Relaxed point defects in TbSc6CoI12 (R-3)

Each is one defect in a periodic cell, named by the atoms that it adds and removes. Nearby atoms may have rearranged, and its site needn't be the most stable one. Unless it was free, the lattice is the bulk crystal's, which may come from another functional.

One interstitial Co atom (Co4I36Sc18Tb3, charge +1, atomic moments summing to 1.5 μB), loosely relaxed in r2SCAN+rVV10:
61
Lattice="0 0 10.3755 7.4278 12.8653 0 -7.4278 12.8653 0" pbc="T T T"
Sc -1.446 7.187 0.354
Sc 1.925 8.019 0.358
Sc -0.481 10.522 0.358
I 2.908 5.594 1.689
I -4.041 7.55 1.68
Co -0.002 8.575 1.716
I 1.128 12.587 1.687
I 5.099 13.532 1.712
I -5.674 14.55 1.709
I -1.76 15.468 1.688
I 2.343 16.467 1.689
I -0.578 19.529 1.688
I 0.575 23.386 1.723
I -1.126 4.541 1.787
I 4.048 9.608 1.802
I -2.928 11.565 1.789
Co 0.007 0.03 2.766
Sc 0.503 6.642 3.075
Sc -1.927 9.104 3.079
Sc 1.418 9.977 3.081
Tb 0.002 17.156 3.482
Sc -0.57 2.189 3.76
Sc 5.827 11.3 3.777
Sc -5.261 12.258 3.76
I 1.179 4.015 5.147
I -1.747 6.873 5.125
I 2.341 7.908 5.125
I -4.54 9.831 5.149
I -0.598 10.935 5.128
I 3.353 11.879 5.149
Co 7.42 12.856 5.148
I -3.391 13.931 5.249
I 0.562 14.782 5.279
I 4.478 15.829 5.253
I -2.334 17.847 5.278
I 1.765 18.834 5.28
I -1.1 21.698 5.254
Sc 5.497 13.402 6.528
Sc -6.001 14.26 6.521
Sc 0.494 23.786 6.528
Tb -0.004 8.573 6.918
Sc -1.427 15.762 7.326
Sc 1.921 16.614 7.326
Sc -0.494 19.094 7.328
I -0.59 2.393 8.488
I 5.653 11.162 8.5
I -5.06 12.179 8.491
I 2.926 14.176 8.604
I -4.038 16.111 8.594
I 1.115 21.181 8.605
I 0.576 6.207 8.703
I -2.346 9.264 8.705
I 1.762 10.259 8.703
I -1.122 13.134 8.721
Co 0.001 17.157 8.682
I 4.044 18.191 8.724
I -2.923 20.138 8.722
Sc 0.498 15.208 10.027
Sc -1.933 17.699 10.03
Sc 1.438 18.56 10.031
Tb -7.42 12.875 10.25

One interstitial I atom (Co3I37Sc18Tb3, charge +1), relaxed in r2SCAN+rVV10:
61
Lattice="0 0 10.3755 7.4278 12.8653 0 -7.4278 12.8653 0" pbc="T T T"
Tb -7.203 13.045 0.177
Sc -0.533 10.509 0.335
Sc -1.443 7.149 0.385
Sc 1.906 8.057 0.413
I -0.611 19.491 1.005
I -4.09 7.549 1.626
I 1.074 12.605 1.571
I -1.659 15.575 1.591
I 2.271 16.515 1.629
I 2.939 5.649 1.685
Co -0.019 8.59 1.73
I -1.119 4.582 1.843
I 4.039 9.612 1.835
I -2.92 11.56 1.803
I 5.194 13.718 1.819
I 0.55 23.41 1.889
I -5.519 14.651 2.036
Sc 0.51 6.641 3.085
Sc -1.944 9.113 3.078
Sc 1.418 10.033 3.097
Tb -0.047 17.582 3.37
Sc 5.887 11.597 3.809
Sc -5.5 12.259 3.891
Sc -0.46 1.944 3.965
I -0.61 20.384 4.311
I 3.11 12.328 4.728
I -1.722 6.891 5.127
I 2.324 7.887 5.091
I -4.628 9.797 5.143
I -0.608 10.899 5.143
I 0.515 14.902 5.064
I -2.476 17.429 5.213
I 1.136 3.985 5.286
Co -7.421 12.869 5.268
I -3.373 13.689 5.345
I 2.131 18.48 5.324
I 4.629 15.758 5.423
I 5.287 9.928 6.047
Sc 5.438 13.229 6.656
Sc -5.96 14.221 6.664
Sc 0.456 23.822 6.651
Tb 0.03 8.546 6.926
Sc -0.453 18.942 6.952
Sc -1.477 15.455 7.13
Sc 1.947 16.378 7.249
I -2.872 19.86 8.348
I 1.099 21.041 8.286
Co 0.075 16.956 8.485
I -0.538 2.349 8.645
I 2.919 14.021 8.599
I -4.002 15.935 8.618
I 0.618 6.206 8.742
I -2.345 9.175 8.686
I 1.831 10.197 8.689
I -5.053 12.093 8.657
I -1.093 13 8.679
I 4.126 18.039 8.679
I 5.799 11.329 9.099
Sc -1.8 17.503 9.693
Sc 1.578 18.493 9.825
Sc 0.551 15.018 10.032

One interstitial I atom (Co3I37Sc18Tb3, charge -1), loosely relaxed in r2SCAN+rVV10:
61
Lattice="0 0 10.3755 7.4278 12.8653 0 -7.4278 12.8653 0" pbc="T T T"
Tb -7.12 13.058 0.153
Sc -0.505 10.527 0.301
Sc -1.417 7.174 0.357
Sc 1.952 8.074 0.351
I -0.576 19.577 1.065
I 1.081 12.626 1.52
I -4.026 7.59 1.639
I 2.277 16.555 1.642
I 2.96 5.663 1.657
Co 0.019 8.616 1.684
I -1.64 15.63 1.651
I -1.075 4.603 1.821
I 4.071 9.634 1.797
I -2.887 11.593 1.769
I 5.265 13.718 1.787
I 0.626 23.422 1.869
I -5.481 14.673 2.033
Sc 0.537 6.691 3.037
Sc -1.914 9.146 3.045
Sc 1.447 10.072 3.031
Tb -0.02 17.666 3.388
Sc 5.958 11.577 3.815
Sc -5.476 12.263 3.912
Sc -0.431 1.944 3.963
I -0.575 20.486 4.419
I 3.136 12.38 4.621
I 0.521 14.951 4.982
I -1.672 6.908 5.096
I 2.344 7.913 5.051
I -4.513 9.809 5.135
I -0.562 10.932 5.113
I -2.452 17.515 5.211
I 1.159 4.007 5.26
Co -7.386 12.843 5.251
I -3.351 13.729 5.319
I 2.188 18.521 5.285
I 4.669 15.778 5.401
I 5.184 9.998 6.101
Sc 5.492 13.196 6.613
Sc -5.95 14.2 6.635
Sc 0.464 23.754 6.62
Tb 0.06 8.572 6.889
Sc -0.405 18.879 7.038
Sc -1.368 15.569 7.172
Sc 2.008 16.365 7.186
I 1.116 21.084 8.296
I -2.912 19.947 8.426
Co 0.073 16.989 8.488
I -0.505 2.35 8.63
I -2.311 9.194 8.646
I 1.847 10.231 8.643
I -5.01 12.082 8.611
I 2.989 14.016 8.576
I -4.008 15.941 8.606
I 0.627 6.225 8.7
I -1.075 13.025 8.662
I 4.156 18.093 8.712
I 5.869 11.328 9.113
Sc -1.868 17.582 9.776
Sc 1.492 18.438 9.771
Sc 0.538 15.142 9.958

Tb in place of one Co atom (Co2I36Sc18Tb4, charge +2, atomic moments summing to 1.6 μB), loosely relaxed in r2SCAN+rVV10:
60
Lattice="0 0 10.3755 7.4278 12.8653 0 -7.4278 12.8653 0" pbc="T T T"
Tb -7.411 12.86 0.001
Sc -1.484 7.246 0.271
Sc 1.893 7.949 0.272
Sc -0.402 10.523 0.266
I -1.153 4.601 1.618
I 4.017 9.554 1.615
I -2.871 11.563 1.602
I 2.885 5.571 1.674
I -4.044 7.582 1.668
Co -0.001 8.578 1.656
I 1.156 12.58 1.667
I -1.754 15.453 1.709
I 2.356 16.478 1.705
I -0.594 19.521 1.709
I 5.138 13.531 1.943
I -5.717 14.483 2.028
I 0.584 23.445 2.028
Sc 0.51 6.659 3.031
Sc -1.914 9.09 3.031
Sc 1.405 9.979 3.03
Tb 0.01 17.15 3.486
Sc -0.682 2.811 3.818
Sc 5.382 10.814 3.802
Sc -4.611 12.105 3.796
Tb 7.303 12.887 4.164
I -1.733 6.867 5.074
I 2.345 7.946 5.07
I -0.623 10.935 5.067
I -4.461 9.719 5.224
I 3.205 11.865 5.229
I 1.282 4.182 5.253
I -3.296 14.011 5.34
I 0.588 14.799 5.292
I 4.391 15.892 5.342
I -2.32 17.822 5.288
I 1.754 18.83 5.293
I -1.089 21.56 5.363
Sc -6.038 14.281 6.448
Sc 5.438 13.416 6.536
Sc 0.468 23.798 6.467
Tb -0.001 8.578 6.878
Sc -1.415 15.757 7.353
Sc 1.917 16.623 7.357
Sc -0.495 19.076 7.357
I -0.573 2.332 8.544
I 5.7 11.193 8.549
I -5.135 12.203 8.496
I 0.533 6.187 8.646
I -2.337 9.311 8.643
I 1.805 10.229 8.642
I 2.974 14.178 8.628
I -4.045 16.072 8.64
I 1.098 21.194 8.641
I -1.066 13.113 8.705
Co 0.005 17.149 8.711
I 4.039 18.241 8.715
I -2.961 20.094 8.714
Sc 0.513 15.205 10.049
Sc -1.931 17.68 10.048
Sc 1.434 18.568 10.054

Tb in place of one Co atom (Co2I36Sc18Tb4, charge +4), relaxed in r2SCAN+rVV10:
60
Lattice="0 0 10.3755 7.4278 12.8653 0 -7.4278 12.8653 0" pbc="T T T"
Sc -1.476 7.313 0.198
Sc 1.912 7.991 0.198
Sc -0.422 10.586 0.204
I 3.956 9.84 1.409
I -1.063 4.687 1.532
Co 0.006 8.64 1.587
I -2.947 11.587 1.647
I 2.911 5.637 1.688
I -4.013 7.561 1.688
I 1.11 12.658 1.687
I 5.107 13.857 1.655
I -1.808 15.475 1.841
I 2.328 16.519 1.829
I -0.629 19.584 1.889
I 0.646 23.456 1.909
I -5.828 14.415 2.173
Sc 1.39 10.028 2.949
Sc 0.538 6.737 2.97
Sc -1.901 9.131 2.989
Sc -0.694 2.86 3.646
Tb -0.035 17.141 3.625
Sc -1.66 22.764 3.566
Sc -4.788 12.031 3.822
Tb 6.768 12.719 4.018
I -1.692 6.889 5.017
I 2.404 8.018 4.99
I -0.566 10.987 5.021
I 3.884 11.764 4.96
I 1.231 4.118 5.223
I -4.507 9.685 5.25
I -3.409 13.936 5.344
I 4.446 15.812 5.305
I 0.579 14.778 5.404
I -2.345 17.778 5.443
I 1.771 18.775 5.402
I -1.048 21.402 5.791
Sc -6.215 14.181 6.259
Sc 0.458 23.778 6.448
Tb 0.017 8.625 6.808
Sc 5.234 13.539 6.903
Sc -1.438 15.733 7.476
Sc 1.911 16.613 7.461
Sc -0.458 19.033 7.514
I -5.176 12.26 8.423
I -0.496 2.424 8.491
I 1.807 10.278 8.55
I 0.561 6.248 8.577
I -2.327 9.339 8.577
I 5.739 11.191 8.593
I 2.954 14.12 8.682
I -1.09 13.12 8.791
I -4.018 16.081 8.77
I 4.044 18.199 8.766
I -2.934 20.076 8.827
I 1.15 21.167 8.806
Co 0.022 17.121 8.859
Sc 0.462 15.191 10.23
Sc -1.944 17.669 10.181
Sc 1.489 18.583 10.197
Tb 0.023 0.087 10.34

Tb in place of one Co atom (Co2I36Sc18Tb4, charge +3, atomic moments summing to 0.8 μB), relaxed in r2SCAN+rVV10:
60
Lattice="0 0 10.3755 7.4278 12.8653 0 -7.4278 12.8653 0" pbc="T T T"
Sc -1.48 7.289 0.229
Sc 1.902 7.979 0.207
Sc -0.419 10.576 0.219
I 3.938 9.828 1.364
I -1.078 4.666 1.596
Co 0.008 8.629 1.601
I 2.906 5.626 1.695
I -4.015 7.577 1.7
I -2.908 11.596 1.655
I 1.127 12.652 1.68
I 5.114 13.849 1.686
I -1.796 15.47 1.841
I 2.324 16.523 1.837
I 0.684 23.447 1.831
I -0.638 19.607 1.907
I -5.829 14.418 2.165
Sc 1.405 10.02 2.95
Sc 0.529 6.722 2.983
Sc -1.894 9.137 2.997
Sc -1.643 22.698 3.482
Tb -0.041 17.144 3.631
Sc -0.787 2.761 3.724
Sc -4.795 12.024 3.817
Tb 6.862 12.631 3.999
I 3.924 11.761 4.899
I -1.701 6.906 5.032
I 2.399 8.009 5.002
I -0.544 10.983 5.032
I 1.195 4.108 5.207
I -4.488 9.677 5.253
I -3.389 13.926 5.342
I 0.574 14.776 5.396
I 4.378 15.958 5.362
I -2.357 17.778 5.442
I 1.733 18.809 5.415
I -1.08 21.431 5.803
Sc -6.169 14.192 6.289
Sc 0.49 23.768 6.472
Sc 5.312 13.586 6.739
Tb 0.014 8.619 6.821
Sc -1.423 15.747 7.49
Sc 1.911 16.614 7.468
Sc -0.477 19.037 7.522
I -5.158 12.26 8.45
I -0.495 2.442 8.485
I 0.551 6.238 8.589
I -2.325 9.328 8.597
I 1.797 10.277 8.554
I 5.721 11.245 8.553
I 2.972 14.116 8.628
I -1.083 13.115 8.791
I -4.025 16.069 8.774
I 4.042 18.214 8.797
I -2.968 20.08 8.831
I 1.136 21.18 8.81
Co 0.009 17.133 8.861
Sc 0.483 15.212 10.198
Sc -1.963 17.678 10.182
Sc 1.455 18.574 10.187
Tb -0.001 0.098 10.327

Tb in place of one Co atom (Co2I36Sc18Tb4, charge +1, atomic moments summing to 0.8 μB), relaxed in r2SCAN+rVV10:
60
Lattice="0 0 10.3755 7.4278 12.8653 0 -7.4278 12.8653 0" pbc="T T T"
Sc -1.483 7.227 0.308
Sc 1.891 7.961 0.306
Sc -0.43 10.531 0.307
I -1.165 4.597 1.69
I 2.882 5.556 1.676
I -4.057 7.587 1.671
Co -0.004 8.575 1.678
I 4.02 9.544 1.659
I -2.881 11.576 1.669
I 1.171 12.58 1.67
I -1.751 15.451 1.703
I 2.35 16.485 1.704
I -0.588 19.516 1.706
I 5.143 13.522 1.95
I -5.718 14.49 1.961
I 0.565 23.428 1.961
Sc -1.922 9.106 3.046
Sc 1.417 9.98 3.049
Sc 0.502 6.642 3.051
Tb 0.004 17.145 3.491
Sc -0.644 2.657 3.829
Sc 5.492 10.894 3.765
Sc -4.798 12.154 3.83
Tb 7.357 12.895 4.19
I -1.74 6.873 5.08
I 2.347 7.938 5.081
I -0.609 10.938 5.082
I 1.238 4.176 5.237
I -4.441 9.737 5.201
I 3.25 11.831 5.19
I -3.285 13.993 5.35
I 0.592 14.793 5.292
I 4.403 15.914 5.332
I -2.323 17.821 5.284
I 1.746 18.837 5.285
I -1.118 21.575 5.353
Sc -6.032 14.277 6.412
Sc 0.494 23.8 6.407
Sc 5.468 13.43 6.473
Tb -0.005 8.578 6.884
Sc -1.422 15.753 7.341
Sc 1.933 16.622 7.337
Sc -0.499 19.087 7.342
I -0.568 2.319 8.537
I 5.711 11.208 8.508
I -5.139 12.206 8.493
I 2.963 14.182 8.628
I -4.036 16.082 8.65
I 1.096 21.197 8.632
I 0.535 6.2 8.672
I -2.336 9.301 8.672
I 1.789 10.23 8.673
I -1.079 13.116 8.723
Co 0.007 17.154 8.695
I 4.042 18.23 8.728
I -2.951 20.111 8.722
Sc 0.518 15.215 10.034
Sc -1.936 17.681 10.036
Sc 1.431 18.574 10.036
Tb 0.002 25.711 10.353

Tb in place of one I atom (Co3I35Sc18Tb4, charge +2), relaxed in r2SCAN+rVV10:
60
Lattice="0 0 10.3755 7.4278 12.8653 0 -7.4278 12.8653 0" pbc="T T T"
Sc -0.461 10.565 0.334
Sc -1.432 7.237 0.359
Sc 1.993 8.07 0.397
I -4.048 7.571 1.629
I 1.198 12.63 1.614
I -1.099 4.551 1.695
I 2.894 5.591 1.716
Co 0.019 8.617 1.692
I -2.89 11.598 1.748
I -1.752 15.436 1.711
I 2.332 16.516 1.708
I -0.609 19.517 1.713
I 0.548 23.575 1.704
I 4.069 9.629 1.796
I 5.128 13.587 1.851
I -5.707 14.584 1.875
Sc 0.487 6.69 3.024
Sc -1.935 9.173 3.026
Sc 1.451 10.014 3.062
Tb -0.043 17.149 3.486
Sc 6.005 11.386 3.829
Sc -0.472 1.863 3.91
Sc -5.506 12.285 3.865
I -1.746 6.896 5.075
I 2.317 7.869 5.107
I -4.513 9.839 5.109
I -0.586 10.951 5.098
I 3.374 11.824 5.11
Co 0.012 25.63 5.246
I -3.414 13.875 5.295
I 0.595 14.788 5.273
I 4.513 15.866 5.272
I -2.372 17.776 5.293
I 1.721 18.819 5.27
I -1.153 21.662 5.267
I 0.999 3.951 5.45
Sc 5.523 13.16 6.597
Sc 0.528 23.637 6.593
Sc -5.979 14.091 6.699
Tb -0.001 8.619 6.853
Sc -1.455 15.705 7.334
Sc 1.858 16.609 7.294
Sc -0.54 19.07 7.325
Tb -1.135 3.473 7.729
I 4.062 18.318 8.624
I 1.12 21.122 8.604
I 0.542 6.124 8.66
I -2.301 9.281 8.663
I 1.802 10.214 8.661
I 5.733 11.111 8.691
I -5.102 12.102 8.687
I -0.982 13.11 8.673
I 3.377 14.422 8.668
I -4.063 16.011 8.691
Co -0.016 17.124 8.694
I -2.962 20.071 8.727
Sc 0.507 15.194 10.07
Sc -1.953 17.656 10.058
Sc 1.364 18.555 10.069
Tb -0.076 0.375 10.153

Tb in place of one I atom (Co3I35Sc18Tb4, charge +4), loosely relaxed in r2SCAN+rVV10:
60
Lattice="0 0 10.3755 7.4278 12.8653 0 -7.4278 12.8653 0" pbc="T T T"
Sc -1.295 7.05 0.311
Sc -0.446 10.514 0.294
Sc 1.97 8.003 0.394
Tb -4.62 8.983 1.078
I -2.961 11.521 1.575
I 0.356 23.58 1.646
I 3.024 5.615 1.717
Co 0.087 8.524 1.723
I 1.038 12.544 1.715
I 2.367 16.352 1.706
I -1.156 4.584 1.824
I 4.029 9.585 1.836
I 5.029 13.543 1.8
I -5.702 14.574 1.768
I -1.743 15.52 1.773
I 0.237 19.826 1.926
Sc -1.717 9.066 3.115
Sc 0.603 6.501 3.154
Sc 1.486 9.998 3.167
Tb 0.125 17.153 3.552
Sc -0.555 1.95 3.81
Sc -5.587 12.341 3.791
Sc 5.862 11.466 3.888
I -4.601 9.432 4.276
I 1.177 3.989 5.055
I -1.682 6.838 5.119
I 2.392 7.884 5.152
I -0.617 10.909 5.156
I 3.296 11.836 5.165
Co 7.359 12.859 5.179
I -3.425 13.715 5.2
I 4.481 15.878 5.243
I 0.578 14.734 5.273
I -2.286 17.808 5.251
I -1.084 21.704 5.32
I 1.82 18.776 5.472
Sc 5.411 13.45 6.539
Sc -6.001 14.264 6.484
Sc 0.35 23.851 6.599
Tb 0.057 8.532 6.915
Sc -1.447 15.669 7.291
Sc 1.923 16.492 7.345
Sc -0.517 19.004 7.357
I -0.629 2.555 8.419
I -4.079 16.043 8.53
I 5.621 11.252 8.622
I -5.177 12.18 8.576
I 0.708 6.19 8.7
I -2.364 9.193 8.737
I 1.784 10.226 8.723
I -1.143 13.041 8.692
I 2.911 14.127 8.663
Co -0.054 17.038 8.684
I 1.262 21.178 8.782
I 4.049 18.249 8.941
I -2.783 20.143 8.856
Sc -2.047 17.553 9.976
Sc 1.385 18.312 10.039
Sc 0.436 15.089 10.064
Tb -0.123 0.313 10.236

Tb in place of one I atom (Co3I35Sc18Tb4, charge -2), relaxed in r2SCAN+rVV10:
60
Lattice="0 0 10.3755 7.4278 12.8653 0 -7.4278 12.8653 0" pbc="T T T"
Sc -0.448 10.54 0.346
Sc -1.413 7.257 0.351
Sc 1.947 8.063 0.38
I -4.04 7.579 1.646
I 1.192 12.632 1.625
I -1.111 4.591 1.707
I 2.905 5.593 1.73
Co 0.019 8.616 1.713
I -1.774 15.423 1.724
I 2.377 16.5 1.698
I -0.612 19.541 1.728
I 0.563 23.533 1.685
I 4.056 9.616 1.785
I -2.885 11.583 1.762
I 5.153 13.567 1.814
I -5.75 14.569 1.844
Sc 0.477 6.704 3.063
Sc -1.891 9.17 3.088
Sc 1.448 9.981 3.114
Tb -0.008 17.132 3.476
Sc 6.011 11.391 3.816
Sc -5.5 12.283 3.848
Sc -0.508 1.811 4.006
I -1.756 6.881 5.114
I 2.353 7.837 5.124
I -4.471 9.835 5.102
I -0.577 10.983 5.122
I 3.382 11.784 5.114
I 4.429 15.879 5.181
Co 0.037 25.529 5.195
I -3.46 13.914 5.322
I 0.587 14.752 5.284
I -2.364 17.794 5.274
I 1.741 18.841 5.262
I -1.128 21.63 5.282
I 0.985 4.01 5.378
Sc 5.638 13.263 6.622
Sc 0.527 23.671 6.621
Sc -6.158 14.099 6.705
Tb 0.026 8.603 6.865
Sc -1.435 15.749 7.315
Sc 1.85 16.628 7.273
Sc -0.525 19.052 7.311
Tb -1.194 3.459 7.623
I 3.417 14.448 8.63
I 4.036 18.333 8.644
I 1.113 21.133 8.615
I 0.531 6.112 8.667
I -2.308 9.294 8.67
I 1.808 10.252 8.676
I 5.69 11.071 8.684
I -5.04 12.106 8.666
I -0.975 13.12 8.688
I -4.053 16.034 8.696
Co -0.016 17.14 8.69
I -2.983 20.067 8.732
Tb -0.06 0.31 10.077
Sc 0.484 15.25 10.085
Sc -1.92 17.656 10.081
Sc 1.348 18.539 10.087

Tb in place of one I atom (Co3I35Sc18Tb4, charge +1, atomic moments summing to 0.7 μB), relaxed in r2SCAN+rVV10:
60
Lattice="0 0 10.3755 7.4278 12.8653 0 -7.4278 12.8653 0" pbc="T T T"
Sc -1.425 7.248 0.384
Sc 1.967 8.057 0.399
Sc -0.456 10.564 0.362
I -4.04 7.592 1.647
I 1.195 12.635 1.63
I -1.104 4.576 1.719
I 2.899 5.593 1.73
Co 0.021 8.622 1.725
I -1.755 15.434 1.699
I 2.341 16.524 1.697
I -0.616 19.527 1.701
I 0.552 23.57 1.663
I 4.065 9.604 1.779
I -2.874 11.602 1.76
I 5.124 13.574 1.814
I -5.687 14.591 1.838
Sc 0.485 6.69 3.061
Sc -1.929 9.179 3.071
Sc 1.468 10.013 3.09
Tb -0.04 17.155 3.484
Sc 6.028 11.398 3.79
Sc -5.492 12.261 3.812
Sc -0.461 1.833 3.882
I -1.75 6.903 5.108
I 2.338 7.854 5.135
I -4.482 9.832 5.113
I -0.57 10.964 5.124
I 3.362 11.769 5.082
Co 0.025 25.613 5.195
I -3.368 13.867 5.264
I 0.605 14.783 5.273
I 4.536 15.836 5.313
I -2.39 17.783 5.286
I 1.729 18.841 5.267
I -1.152 21.648 5.259
I 0.943 3.942 5.513
Sc 5.49 13.198 6.559
Sc -5.965 14.062 6.618
Sc 0.515 23.673 6.562
Tb 0.015 8.608 6.889
Sc -1.461 15.714 7.321
Sc 1.868 16.626 7.291
Sc -0.547 19.09 7.313
Tb -1.217 3.272 7.916
I -5.071 12.098 8.647
I 4.069 18.311 8.638
I 1.107 21.137 8.614
I 0.545 6.162 8.686
I -2.311 9.298 8.686
I 1.808 10.241 8.689
I 5.711 11.134 8.678
I -0.991 13.122 8.679
I 3.288 14.388 8.674
I -4.06 16.04 8.681
Co -0.02 17.139 8.679
I -2.967 20.085 8.723
Sc 0.514 15.212 10.048
Sc -1.959 17.664 10.041
Sc 1.374 18.566 10.046
Tb -0.065 0.419 10.082

Tb in place of one I atom (Co3I35Sc18Tb4, charge +3, atomic moments summing to 0.5 μB), loosely relaxed in r2SCAN+rVV10:
60
Lattice="0 0 10.3755 7.4278 12.8653 0 -7.4278 12.8653 0" pbc="T T T"
Sc -1.43 7.097 0.406
Sc 1.942 7.991 0.4
Sc -0.456 10.493 0.352
Tb -4.532 9.01 1.008
I -2.961 11.585 1.604
I 0.347 23.542 1.644
I 3.016 5.599 1.71
I 1.053 12.544 1.729
I 2.387 16.378 1.702
I -1.163 4.576 1.834
Co 0.058 8.527 1.753
I 4.034 9.558 1.845
I 5.021 13.539 1.802
I -5.712 14.575 1.765
I -1.73 15.523 1.758
I 0.113 19.781 1.869
Sc 0.578 6.532 3.143
Sc -1.741 9.08 3.169
Sc 1.476 9.967 3.158
Tb 0.117 17.165 3.522
Sc -0.551 1.938 3.816
Sc -5.586 12.335 3.778
Sc 5.87 11.454 3.878
I -4.615 9.442 4.262
I 1.171 3.984 5.068
I -1.706 6.835 5.145
I 2.381 7.872 5.175
I -0.604 10.909 5.198
I 3.309 11.821 5.166
Co 7.369 12.853 5.175
I -3.423 13.715 5.2
I 4.481 15.855 5.236
I -2.276 17.808 5.249
I 0.58 14.748 5.258
I -1.079 21.697 5.31
I 1.815 18.773 5.426
Sc 5.425 13.433 6.537
Sc -5.995 14.263 6.483
Sc 0.369 23.848 6.582
Tb 0.044 8.508 6.944
Sc -1.423 15.686 7.299
Sc 1.946 16.503 7.335
Sc -0.49 19.001 7.355
I -0.615 2.531 8.429
I -4.051 16.075 8.543
I 5.627 11.228 8.611
I -5.167 12.186 8.582
I 2.916 14.108 8.645
I 0.629 6.189 8.745
I 1.766 10.221 8.739
I -1.132 13.069 8.703
Co -0.011 17.065 8.688
I 1.266 21.192 8.745
I -2.395 9.219 8.752
I 4.074 18.177 8.81
I -2.79 20.14 8.824
Sc -1.986 17.593 9.989
Sc 1.472 18.363 10.035
Sc 0.468 15.123 10.052
Tb -0.129 0.275 10.251

Sc in place of one Co atom (Co2I36Sc19Tb3, charge +2, atomic moments summing to 1.5 μB), relaxed in r2SCAN+rVV10:
60
Lattice="0 0 10.3755 7.4278 12.8653 0 -7.4278 12.8653 0" pbc="T T T"
Sc -1.489 7.247 0.251
Sc 1.893 7.952 0.252
Sc -0.409 10.53 0.253
I -1.149 4.593 1.597
Co -0.002 8.577 1.637
I 4.02 9.576 1.6
I -2.883 11.557 1.593
I 2.886 5.57 1.665
I -4.048 7.579 1.663
I 1.16 12.58 1.663
I -1.746 15.457 1.727
I 2.342 16.485 1.729
I -0.593 19.513 1.73
I 5.219 13.508 2.048
I 0.55 23.493 2.046
I -5.764 14.462 2.052
Sc 0.51 6.66 3.01
Sc -1.918 9.093 3.011
Sc 1.403 9.979 3.013
Tb 0 17.152 3.501
Sc -0.724 2.804 3.812
Sc 5.364 10.838 3.809
Sc -4.633 12.096 3.816
Sc -7.426 12.863 4.045
I -1.726 6.864 5.049
I -0.625 10.93 5.047
I 2.341 7.941 5.052
I 1.257 4.146 5.238
I -4.467 9.703 5.234
I 3.207 11.884 5.231
I 0.571 14.811 5.302
I -2.313 17.832 5.302
I 1.739 18.819 5.302
I -3.301 14.01 5.364
I 4.377 15.871 5.355
I -1.08 21.586 5.358
Sc 5.563 13.382 6.431
Sc -6.054 14.224 6.429
Sc 0.485 23.859 6.424
Tb -0.005 8.58 6.856
Sc -1.424 15.763 7.374
Sc 1.915 16.615 7.373
Sc -0.493 19.081 7.377
I -0.571 2.327 8.524
I 5.702 11.208 8.522
I -5.128 12.198 8.514
I 0.534 6.199 8.625
I -2.332 9.302 8.626
I 1.792 10.23 8.624
I -1.07 13.114 8.714
I 2.963 14.187 8.668
I -4.048 16.072 8.674
Co 0.001 17.153 8.727
I 4.035 18.239 8.72
I -2.96 20.105 8.72
I 1.085 21.201 8.672
Sc 0.514 15.207 10.062
Sc -1.941 17.684 10.064
Sc 1.431 18.571 10.065
Tb -7.424 12.866 10.33

Sc in place of one Co atom (Co2I36Sc19Tb3, charge +4), loosely relaxed in r2SCAN+rVV10:
60
Lattice="0 0 10.3755 7.4278 12.8653 0 -7.4278 12.8653 0" pbc="T T T"
Tb -0.001 0.001 0.03
Sc -1.502 7.237 0.217
Sc 1.886 7.946 0.222
Sc -0.407 10.543 0.215
I 4.012 9.602 1.547
I -1.1 4.569 1.57
Co -0.005 8.575 1.608
I -2.916 11.524 1.563
I 1.155 12.589 1.647
I 2.892 5.585 1.651
I -4.056 7.57 1.651
I -1.755 15.447 1.703
I 2.368 16.472 1.722
I -0.583 19.512 1.705
I 5.206 13.529 2.144
I 0.536 23.484 2.139
I -5.754 14.456 2.158
Sc 0.532 6.653 3
Sc -1.916 9.067 2.998
Sc 1.395 9.995 3
Tb 0.004 17.142 3.504
Sc -0.751 2.911 3.845
Sc 5.28 10.776 3.77
Sc -4.54 12.075 3.821
Sc 7.422 12.869 4.151
I -1.722 6.836 5.01
I 2.357 7.965 5.014
I -0.65 10.934 5.008
I 1.264 4.161 5.245
I -4.483 9.716 5.241
I 3.212 11.885 5.223
I 0.571 14.808 5.341
I -2.323 17.837 5.313
I 1.744 18.827 5.332
I -1.08 21.606 5.345
I -3.289 14.017 5.364
I 4.368 15.871 5.374
Sc 5.523 13.393 6.441
Sc -6.037 14.258 6.409
Sc 0.493 23.838 6.446
Tb -0.01 8.58 6.829
Sc -1.479 15.725 7.349
Sc -0.503 19.128 7.347
Sc 1.876 16.633 7.397
I -0.569 2.297 8.503
I 5.717 11.224 8.504
I -5.155 12.222 8.501
I 0.529 6.199 8.613
I -2.339 9.303 8.618
I 1.801 10.221 8.613
I -1.074 13.111 8.704
I 2.954 14.207 8.666
I -4.034 16.067 8.693
Co 0.008 17.147 8.73
I 4.027 18.226 8.711
I -2.93 20.078 8.711
I 1.087 21.201 8.671
Sc -1.887 17.662 10.044
Sc 0.534 15.137 10.101
Sc 1.49 18.607 10.104
